Relaxed crystal structures

Mg6NiO8 (Fm-3m), relaxed in r2SCAN:
{"group": "Fm-3m", "cell": {"a": 8.328}, "sites": [["Mg", "24d", 0, 0.25, 0.25], ["Ni", "4a", 0, 0, 0], ["O", "8c", 0.25, 0.25, 0.25], ["O", "24e", 0.2274, 0, 0]]}

Mg6NiO8 (Cmmm), relaxed in r2SCAN:
{"group": "Cmmm", "cell": {"a": 8.353, "b": 5.925, "c": 5.793}, "sites": [["Ni", "2a", 0, 0, 0], ["Mg", "2c", 0.5, 0, 0.5], ["Mg", "2d", 0, 0, 0.5], ["Mg", "8m", 0.25, 0.25, 0.242], ["O", "4g", 0.223, 0, 0], ["O", "4h", 0.2611, 0, 0.5], ["O", "8n", 0, 0.2253, 0.2434]]}
